Relaxed crystal structures

BaAg2Se2 (P-3m1), relaxed in r2SCAN:
{"group": "P-3m1", "cell": {"a": 4.544, "c": 7.474}, "sites": [["Ba", "1a", 0, 0, 0], ["Ag", "2d", "1/3", "2/3", 0.626], ["Se", "2d", "1/3", "2/3", 0.2569]]}

Cs2BaTe2 (P-3m1), relaxed in r2SCAN:
{"group": "P-3m1", "cell": {"a": 5.521, "c": 9.628}, "sites": [["Ba", "1a", 0, 0, 0], ["Cs", "2d", "1/3", "2/3", 0.6282], ["Te", "2d", "1/3", "2/3", 0.1885]]}

Cs2BaTe2 (C2/c), relaxed in r2SCAN:
{"group": "C2/c", "cell": {"a": 16.823, "b": 9.234, "c": 9.164, "beta": 120.5}, "sites": [["Ba", "4e", 0, 0.0247, 0.25], ["Cs", "8f", 0.1452, 0.6078, 0.2329], ["Te", "8f", 0.1022, 0.2168, 0.0756]]}

K2BaTe2 (P-3m1), relaxed in r2SCAN:
{"group": "P-3m1", "cell": {"a": 5.386, "c": 8.748}, "sites": [["Ba", "1a", 0, 0, 0], ["K", "2d", "1/3", "2/3", 0.6306], ["Te", "2d", "1/3", "2/3", 0.2132]]}

K2BaPo2 (P-3m1), relaxed in r2SCAN:
{"group": "P-3m1", "cell": {"a": 5.506, "c": 8.91}, "sites": [["Ba", "1a", 0, 0, 0], ["K", "2d", "1/3", "2/3", 0.6311], ["Po", "2d", "1/3", "2/3", 0.2121]]}

Rb2BaPo2 (P-3m1), relaxed in r2SCAN:
{"group": "P-3m1", "cell": {"a": 5.608, "c": 9.196}, "sites": [["Ba", "1a", 0, 0, 0], ["Rb", "2d", "1/3", "2/3", 0.6306], ["Po", "2d", "1/3", "2/3", 0.2004]]}

BaCd2Sb2 (P-3m1), relaxed in r2SCANh:
{"group": "P-3m1", "cell": {"a": 4.809, "c": 8.145}, "sites": [["Ba", "1a", 0, 0, 0], ["Cd", "2d", "1/3", "2/3", 0.6308], ["Sb", "2d", "1/3", "2/3", 0.2641]]}

K2BaPo2 (C2/m), relaxed in r2SCAN:
{"group": "C2/m", "cell": {"a": 21.401, "b": 5.314, "c": 13.313, "beta": 99.95}, "sites": [["Po", "4i", 0.1379, 0.5, 0.4735], ["Po", "4i", 0.1729, 0.5, 0.1341], ["Po", "4i", 0.4709, 0.5, 0.1746], ["Ba", "4i", 0.1276, 0, 0.2881], ["K", "4i", 0.3203, 0.5, 0.0382], ["K", "4i", 0.291, 0.5, 0.3738], ["K", "4i", 0.4683, 0, 0.3482], ["Ba", "2b", 0, 0.5, 0]]}

K2BaPo2 (P-3m1), relaxed in r2SCAN:
{"group": "P-3m1", "cell": {"a": 5.497, "c": 17.854}, "sites": [["Po", "1a", 0, 0, 0], ["Po", "1b", 0, 0, 0.5], ["Po", "2d", "1/3", "2/3", 0.2126], ["Ba", "2d", "1/3", "2/3", 0.8934], ["K", "2d", "1/3", "2/3", 0.4213], ["K", "2c", 0, 0, 0.2915]]}
